Relaxed structures: Fm-3m Au(110) on Fm-3m SrF2(111)

5 cells of Au(110) on 4 of SrF2(111), with [001] along [10-1]; the film is strained by −0.7% and −2.7% in the plane and +2.6% along its normal. The learned potential PET-MAD placed the film on the substrate, for up to three pairs of terminations. DFT then relaxed up to 6 Å on each side of the interface, with the rest of the substrate held and the rest of the film rigid, and the same atoms of each slab alone.

The interface (Au40F48Sr24), relaxed in r2SCAN+rVV10:
112
Lattice="4.0827 0 0 0 14.143 0 0 0 44.8" pbc="T T F"
F 0.004 0.002 6.919
F 2.046 3.538 6.919
F 0.004 7.074 6.919
F 2.046 10.609 6.919
Sr 2.043 1.178 7.735
Sr 0.002 4.714 7.735
Sr 2.043 8.249 7.735
Sr 0.002 11.785 7.735
F 0.004 2.357 8.573
F 2.045 5.893 8.573
F 0.004 9.428 8.573
F 2.045 12.964 8.573
F 2.043 1.18 10.212
F 0.001 4.716 10.212
F 2.043 8.252 10.212
F 0.001 11.787 10.212
Sr 4.081 2.357 11.051
Sr 2.039 5.893 11.051
Sr 4.081 9.429 11.051
Sr 2.039 12.965 11.051
F 0 0 11.888
F 2.041 3.536 11.888
F 0 7.072 11.888
F 2.041 10.607 11.888
F 0 2.357 13.554
F 2.041 5.893 13.554
F 0 9.429 13.554
F 2.041 12.964 13.554
Sr 0 0 14.388
Sr 2.041 3.536 14.388
Sr 0 7.072 14.388
Sr 2.041 10.607 14.388
F 2.041 1.179 15.221
F 0 4.714 15.221
F 2.041 8.25 15.221
F 0 11.786 15.221
F 0 0 16.888
F 2.041 3.536 16.888
F 0 7.072 16.888
F 2.041 10.607 16.888
Sr 2.041 1.179 17.721
Sr 0 4.714 17.721
Sr 2.041 8.25 17.721
Sr 0 11.786 17.721
F 0 2.357 18.555
F 2.041 5.893 18.555
F 0 9.429 18.555
F 2.041 12.964 18.555
F 2.041 1.179 20.222
F 0 4.714 20.222
F 2.041 8.25 20.222
F 0 11.786 20.222
Sr 2.042 5.891 21.049
Sr 4.08 9.429 21.049
Sr 4.081 2.356 21.054
Sr 2.042 12.966 21.054
F 0.001 0.002 21.895
F 2.038 3.537 21.892
F 0.002 7.069 21.887
F 2.038 10.606 21.887
F 4.075 2.367 23.532
F 2.045 5.894 23.528
F 4.075 9.417 23.525
F 2.043 12.964 23.53
Sr 0.009 0.001 24.376
Sr 2.026 3.536 24.369
Sr 0.012 7.068 24.357
Sr 2.023 10.609 24.359
F 2.041 1.187 25.132
F 2.043 8.245 25.149
F 4.074 11.77 25.136
F 4.075 4.731 25.151
Au 2.999 5.287 27.536
Au 3.044 8.135 27.549
Au 3.023 2.453 27.59
Au 3.019 10.968 27.6
Au 3.015 13.779 27.632
Au 0.978 3.88 28.903
Au 0.977 6.706 28.878
Au 0.985 9.538 28.912
Au 0.97 1.055 28.952
Au 0.981 12.368 28.958
Au 3.018 2.478 30.5
Au 3.009 5.301 30.459
Au 3.033 8.117 30.462
Au 3.012 10.944 30.504
Au 3.021 13.783 30.527
Au 0.98 1.063 31.949
Au 0.971 3.897 31.932
Au 0.98 6.71 31.924
Au 0.98 9.525 31.936
Au 0.973 12.359 31.951
Au 3.017 2.469 33.465
Au 3.017 5.297 33.465
Au 3.017 8.126 33.465
Au 3.017 10.954 33.465
Au 3.017 13.783 33.465
Au 0.976 1.057 34.932
Au 0.976 3.886 34.932
Au 0.976 6.714 34.932
Au 0.976 9.543 34.932
Au 0.976 12.372 34.932
Au 3.019 2.469 36.525
Au 3.019 5.298 36.525
Au 3.019 8.126 36.525
Au 3.019 10.955 36.525
Au 3.019 13.784 36.525
Au 0.98 1.054 37.858
Au 0.98 3.883 37.858
Au 0.98 6.711 37.858
Au 0.98 9.54 37.858
Au 0.98 12.369 37.858

The strained slab of Fm-3m Au(110) alone (Au40), relaxed in r2SCAN+rVV10:
40
Lattice="4.0827 0 0 0 14.143 0 0 0 24" pbc="T T F"
Au 3.009 2.471 6.879
Au 3.009 5.299 6.879
Au 3.009 8.128 6.879
Au 3.009 10.956 6.879
Au 3.009 13.785 6.879
Au 0.968 1.056 8.213
Au 0.968 3.885 8.213
Au 0.968 6.713 8.213
Au 0.968 9.542 8.213
Au 0.968 12.37 8.213
Au 3.008 2.47 9.787
Au 3.008 5.299 9.787
Au 3.008 8.127 9.787
Au 3.008 10.956 9.787
Au 3.008 13.785 9.787
Au 0.967 1.056 11.228
Au 0.967 3.884 11.228
Au 0.967 6.713 11.228
Au 0.967 9.542 11.228
Au 0.967 12.37 11.228
Au 3.008 2.47 12.759
Au 3.008 5.299 12.759
Au 3.008 8.127 12.759
Au 3.008 10.956 12.759
Au 3.008 13.785 12.759
Au 0.966 1.059 14.226
Au 0.966 3.887 14.226
Au 0.966 6.716 14.226
Au 0.966 9.544 14.226
Au 0.966 12.373 14.226
Au 3.009 2.471 15.82
Au 3.009 5.299 15.82
Au 3.009 8.128 15.82
Au 3.009 10.957 15.82
Au 3.009 13.785 15.82
Au 0.971 1.056 17.153
Au 0.971 3.884 17.153
Au 0.971 6.713 17.153
Au 0.971 9.542 17.153
Au 0.971 12.37 17.153
